Relaxed structures: I41md NbP(101) on Fm-3m K2PtCl6(111)

4 cells of NbP(101) on 2 of K2PtCl6(111), with [010] along [10-1]; the film is strained by +2.5% and −0.4% in the plane and −0.8% along its normal. The learned potential PET-MAD placed the film on the substrate, for up to three pairs of terminations. DFT then relaxed up to 6 Å on each side of the interface, with the rest of the substrate held and the rest of the film rigid, and the same atoms of each slab alone.

The interface (48 Cl, 16 K, 32 Nb, 32 P and 8 Pt atoms), relaxed in r2SCAN+rVV10:
136
Lattice="6.8319 0 0 0 11.8332 0 0 0 48" pbc="T T F"
Cl 1.659 0.957 6.948
Cl 3.42 4.003 6.947
Cl 5.075 6.874 6.948
Cl 0.004 9.92 6.947
Cl 5.177 0.953 6.952
Cl 1.761 6.869 6.952
K 0.004 3.939 7.159
K 3.42 9.855 7.159
Pt 3.422 5.915 8.281
Pt 0.006 11.832 8.281
Cl 0.002 1.887 9.655
K 3.419 1.972 9.729
Cl 1.788 4.966 9.653
Cl 5.059 4.974 9.653
Cl 3.418 7.803 9.655
K 0.003 7.888 9.729
Cl 1.643 10.89 9.653
Cl 5.204 10.883 9.653
K 0 0 12.512
K 3.416 5.917 12.512
Cl 3.416 0.072 12.563
Cl 1.771 2.922 12.563
Cl 5.061 2.922 12.563
Cl 0 5.989 12.563
Cl 1.645 8.839 12.563
Cl 5.187 8.839 12.563
Pt 3.416 1.972 13.907
Pt 0 7.889 13.907
Cl 1.771 1.022 15.25
Cl 5.061 1.022 15.25
Cl 3.416 3.872 15.25
Cl 1.645 6.939 15.25
Cl 5.187 6.939 15.25
Cl 0 9.789 15.25
K 0 3.944 15.301
K 3.416 9.861 15.301
Cl 0 2.045 18.141
K 3.416 1.972 18.09
Cl 1.645 4.894 18.141
Cl 5.187 4.894 18.141
K 0 7.889 18.09
Cl 3.416 7.961 18.141
Cl 1.771 10.811 18.141
Cl 5.061 10.811 18.141
Pt 0 3.944 19.485
Pt 3.416 9.861 19.485
Cl 1.645 2.994 20.828
Cl 5.187 2.994 20.828
Cl 0 5.844 20.828
Cl 1.771 8.911 20.828
Cl 5.061 8.911 20.828
Cl 3.416 11.761 20.828
K 0 0 20.879
K 3.416 5.917 20.879
K 3.508 9.682 23.417
K 0.003 4.174 23.541
Cl 6.811 10.252 23.546
Cl 5.082 1.121 23.728
Cl 1.658 7.025 23.685
Cl 5.098 6.856 24.068
Cl 3.337 4.227 24.334
Pt 0.179 0.381 24.724
Pt 3.442 6.198 25.548
Cl 2.214 11.48 25.516
K 0.269 8.392 25.938
Cl 0.308 2.287 26.023
K 3.796 2.132 26.279
Cl 3.591 8.286 26.535
Cl 1.932 5.346 27.277
Cl 5.311 5.114 27.569
Cl 1.805 10.636 28.443
Cl 5.241 10.686 28.356
P 1.828 2.037 29.263
P 5.234 2 29.296
P 0.124 7.858 29.313
P 3.543 7.813 29.401
Nb 1.831 6.135 29.669
Nb 5.288 6.102 29.717
Nb 0.125 0.232 29.758
Nb 3.514 0.222 29.774
Nb 5.245 9.239 30.543
Nb 0.113 3.288 30.56
Nb 3.53 3.269 30.579
Nb 1.827 9.238 30.565
P 0.142 5.619 31.512
P 3.533 5.612 31.506
P 1.818 11.558 31.575
P 5.24 11.555 31.562
P 1.82 2.902 32.399
P 5.243 2.906 32.401
P 0.115 8.789 32.381
P 3.536 8.792 32.388
Nb 0.115 1.091 32.88
Nb 3.531 1.095 32.878
Nb 1.826 6.979 32.888
Nb 5.247 6.978 32.885
Nb 0.118 4.271 33.68
Nb 3.531 4.271 33.682
Nb 1.823 10.173 33.683
Nb 5.242 10.175 33.678
P 1.824 0.648 34.74
P 5.24 0.648 34.74
P 0.116 6.565 34.74
P 3.532 6.565 34.74
P 1.824 3.835 35.539
P 5.24 3.835 35.539
P 0.116 9.752 35.539
P 3.532 9.752 35.539
Nb 0.118 2.022 36.052
Nb 3.534 2.022 36.052
Nb 1.826 7.938 36.052
Nb 5.242 7.938 36.052
Nb 0.118 5.187 36.863
Nb 3.534 5.187 36.863
Nb 1.826 11.104 36.863
Nb 5.242 11.104 36.863
P 1.823 1.597 37.871
P 5.239 1.597 37.871
P 0.115 7.513 37.871
P 3.531 7.513 37.871
P 1.826 4.772 38.767
P 5.242 4.772 38.767
P 0.118 10.689 38.767
P 3.534 10.689 38.767
Nb 0.117 2.901 39.258
Nb 3.532 2.901 39.258
Nb 1.824 8.818 39.258
Nb 5.24 8.818 39.258
Nb 1.827 0.301 39.89
Nb 5.242 0.301 39.89
Nb 0.119 6.218 39.89
Nb 3.534 6.218 39.89
P 1.813 2.38 41.085
P 5.228 2.38 41.085
P 0.104 8.296 41.085
P 3.521 8.296 41.085

The strained slab of I41md NbP(101) alone (32 Nb and 32 P atoms), relaxed in r2SCAN+rVV10:
64
Lattice="6.8319 0 0 0 11.8332 0 0 0 25.6" pbc="T T F"
P 1.775 1.988 6.899
P 5.191 1.988 6.899
P 0.067 7.905 6.899
P 3.483 7.904 6.899
Nb 0.068 0.25 7.401
Nb 3.483 0.25 7.401
Nb 1.775 6.166 7.401
Nb 5.192 6.166 7.401
Nb 0.067 3.337 8.135
Nb 3.483 3.337 8.135
Nb 1.775 9.254 8.135
Nb 5.191 9.254 8.135
P 0.067 5.646 9.145
P 3.483 5.646 9.145
P 1.775 11.562 9.145
P 5.191 11.562 9.145
P 1.776 2.935 9.988
P 5.191 2.935 9.988
P 0.068 8.851 9.988
P 3.483 8.851 9.988
Nb 0.068 1.11 10.479
Nb 3.483 1.11 10.479
Nb 1.775 7.027 10.479
Nb 5.191 7.027 10.479
Nb 0.068 4.304 11.284
Nb 3.483 4.304 11.284
Nb 1.775 10.22 11.284
Nb 5.191 10.22 11.284
P 1.775 0.686 12.344
P 5.191 0.686 12.344
P 0.067 6.602 12.344
P 3.483 6.602 12.344
P 1.775 3.873 13.142
P 5.191 3.873 13.142
P 0.067 9.789 13.142
P 3.483 9.789 13.142
Nb 0.069 2.059 13.656
Nb 3.485 2.059 13.656
Nb 1.777 7.976 13.656
Nb 5.193 7.976 13.656
Nb 0.069 5.225 14.467
Nb 3.485 5.225 14.467
Nb 1.777 11.141 14.467
Nb 5.193 11.141 14.467
P 1.774 1.634 15.475
P 5.19 1.634 15.475
P 0.066 7.551 15.475
P 3.482 7.551 15.475
P 1.777 4.81 16.371
P 5.193 4.81 16.371
P 0.069 10.726 16.371
P 3.485 10.726 16.371
Nb 0.067 2.938 16.861
Nb 3.483 2.938 16.861
Nb 1.775 8.855 16.861
Nb 5.191 8.855 16.861
Nb 1.777 0.339 17.494
Nb 5.193 0.339 17.494
Nb 0.069 6.255 17.494
Nb 3.485 6.255 17.494
P 1.763 2.417 18.688
P 5.179 2.417 18.688
P 0.055 8.334 18.688
P 3.471 8.334 18.688

The interface (48 Cl, 16 K, 32 Nb, 32 P and 8 Pt atoms), relaxed in r2SCAN+rVV10:
136
Lattice="6.8319 0 0 0 11.8332 0 0 0 48" pbc="T T F"
Cl 1.659 0.957 7.264
Cl 5.177 0.953 7.268
Cl 3.42 4.003 7.263
Cl 1.761 6.869 7.268
Cl 5.075 6.874 7.264
Cl 0.004 9.92 7.263
K 0.004 3.939 7.474
K 3.42 9.855 7.474
Pt 3.422 5.915 8.596
Pt 0.006 11.832 8.596
Cl 0.002 1.887 9.971
K 3.419 1.972 10.045
Cl 1.788 4.966 9.969
Cl 5.059 4.974 9.969
Cl 3.418 7.803 9.971
K 0.003 7.888 10.045
Cl 1.643 10.89 9.969
Cl 5.204 10.883 9.969
K 0 0 12.827
K 3.416 5.917 12.827
Cl 3.416 0.072 12.879
Cl 1.771 2.922 12.879
Cl 5.061 2.922 12.879
Cl 0 5.989 12.879
Cl 1.645 8.839 12.879
Cl 5.187 8.839 12.879
Pt 3.416 1.972 14.222
Pt 0 7.889 14.222
Cl 1.771 1.022 15.565
Cl 5.061 1.022 15.565
K 0 3.944 15.617
Cl 3.416 3.872 15.565
Cl 1.645 6.939 15.565
Cl 5.187 6.939 15.565
Cl 0 9.789 15.565
K 3.416 9.861 15.617
K 3.416 1.972 18.406
K 0 7.889 18.406
Cl 0 2.045 18.457
Cl 1.645 4.894 18.457
Cl 5.187 4.894 18.457
Cl 3.416 7.961 18.457
Cl 1.771 10.811 18.457
Cl 5.061 10.811 18.457
Pt 0 3.944 19.8
Pt 3.416 9.861 19.8
Cl 1.645 2.994 21.144
Cl 5.187 2.994 21.144
Cl 0 5.844 21.144
Cl 1.771 8.911 21.144
Cl 5.061 8.911 21.144
Cl 3.416 11.761 21.144
K 0 0 21.195
K 3.416 5.917 21.195
Cl 5.067 6.875 23.947
Cl 5.208 0.969 23.969
K 0.031 3.925 23.962
Cl 3.456 3.999 24.043
K 3.403 9.844 23.97
Cl 1.654 0.889 24.074
Cl 1.788 6.813 24.072
Cl 6.798 9.918 24.053
Pt 3.495 5.914 25.384
Pt 6.783 11.83 25.397
K 3.386 1.938 26.507
K 0.059 7.844 26.502
Cl 5.234 5.018 26.64
Cl 6.783 1.901 26.728
Cl 3.516 7.82 26.712
Cl 5.046 10.944 26.664
Cl 1.917 4.943 26.812
Cl 1.536 10.851 26.809
P 0.953 3.56 29.421
P 4.357 3.559 29.422
P 2.65 9.475 29.419
P 6.077 9.476 29.423
P 0.95 0.331 30.192
P 4.356 0.331 30.163
P 2.655 6.246 30.195
P 6.08 6.247 30.155
Nb 2.652 2.153 30.629
Nb 6.069 2.151 30.616
Nb 0.952 8.068 30.629
Nb 4.366 8.067 30.617
Nb 0.949 4.906 31.421
Nb 4.368 4.904 31.411
Nb 2.656 10.823 31.42
Nb 6.069 10.82 31.41
P 0.943 2.57 32.499
P 4.368 2.569 32.499
P 2.661 8.487 32.499
P 6.069 8.485 32.499
P 2.658 5.293 33.332
P 6.073 5.297 33.328
P 0.948 11.21 33.331
P 4.364 11.213 33.328
Nb 2.656 1.204 33.834
Nb 6.072 1.204 33.836
Nb 0.95 7.121 33.834
Nb 4.365 7.121 33.836
Nb 0.949 3.937 34.638
Nb 4.365 3.937 34.638
Nb 2.657 9.854 34.638
Nb 6.073 9.854 34.638
P 0.949 1.634 35.688
P 4.364 1.634 35.688
P 2.656 7.551 35.688
P 6.072 7.551 35.688
P 2.656 4.305 36.495
P 6.072 4.305 36.495
P 0.948 10.221 36.495
P 4.364 10.221 36.495
Nb 2.659 0.225 36.967
Nb 6.074 0.225 36.967
Nb 0.951 6.142 36.967
Nb 4.367 6.142 36.967
Nb 0.95 2.992 37.859
Nb 4.366 2.992 37.859
Nb 2.658 8.909 37.859
Nb 6.074 8.909 37.859
P 0.95 0.633 38.748
P 4.365 0.633 38.748
P 2.658 6.549 38.748
P 6.073 6.549 38.748
P 2.658 3.431 39.849
P 6.074 3.431 39.849
P 0.95 9.347 39.849
P 4.366 9.347 39.849
Nb 0.952 5.328 40.085
Nb 4.367 5.328 40.085
Nb 2.659 11.245 40.085
Nb 6.075 11.245 40.085
Nb 0.949 1.846 40.78
Nb 4.365 1.846 40.78
Nb 2.657 7.762 40.78
Nb 6.073 7.762 40.78

The strained slab of I41md NbP(101) alone (32 Nb and 32 P atoms), relaxed in r2SCAN+rVV10:
64
Lattice="6.8319 0 0 0 11.8332 0 0 0 25.6" pbc="T T F"
P 0.951 3.585 7.131
P 4.367 3.585 7.131
P 2.659 9.502 7.131
P 6.075 9.502 7.131
P 0.951 0.359 7.904
P 4.367 0.359 7.904
P 2.659 6.275 7.904
P 6.075 6.275 7.904
Nb 2.659 2.183 8.347
Nb 6.075 2.183 8.347
Nb 0.951 8.1 8.347
Nb 4.367 8.1 8.347
Nb 0.951 4.928 9.138
Nb 4.367 4.928 9.137
Nb 2.659 10.845 9.138
Nb 6.075 10.845 9.137
P 0.951 2.599 10.227
P 4.367 2.599 10.227
P 2.659 8.516 10.227
P 6.075 8.516 10.227
P 2.659 5.324 11.055
P 6.075 5.324 11.055
P 0.951 11.24 11.055
P 4.367 11.24 11.055
Nb 2.659 1.234 11.563
Nb 6.075 1.234 11.563
Nb 0.951 7.15 11.563
Nb 4.367 7.15 11.563
Nb 0.951 3.969 12.366
Nb 4.367 3.969 12.366
Nb 2.659 9.886 12.366
Nb 6.075 9.886 12.366
P 0.951 1.666 13.416
P 4.367 1.666 13.416
P 2.659 7.583 13.416
P 6.075 7.583 13.416
P 2.659 4.337 14.223
P 6.075 4.337 14.223
P 0.951 10.254 14.223
P 4.367 10.254 14.223
Nb 2.661 0.258 14.695
Nb 6.077 0.258 14.695
Nb 0.953 6.174 14.695
Nb 4.369 6.174 14.695
Nb 0.953 3.024 15.588
Nb 4.368 3.024 15.588
Nb 2.66 8.941 15.588
Nb 6.076 8.941 15.588
P 0.952 0.665 16.476
P 4.368 0.665 16.476
P 2.66 6.582 16.476
P 6.076 6.582 16.476
P 2.66 3.463 17.577
P 6.077 3.463 17.577
P 0.953 9.38 17.577
P 4.369 9.38 17.577
Nb 0.954 5.36 17.813
Nb 4.37 5.36 17.813
Nb 2.662 11.277 17.813
Nb 6.078 11.277 17.813
Nb 0.951 1.878 18.509
Nb 4.367 1.878 18.509
Nb 2.659 7.795 18.509
Nb 6.075 7.795 18.509
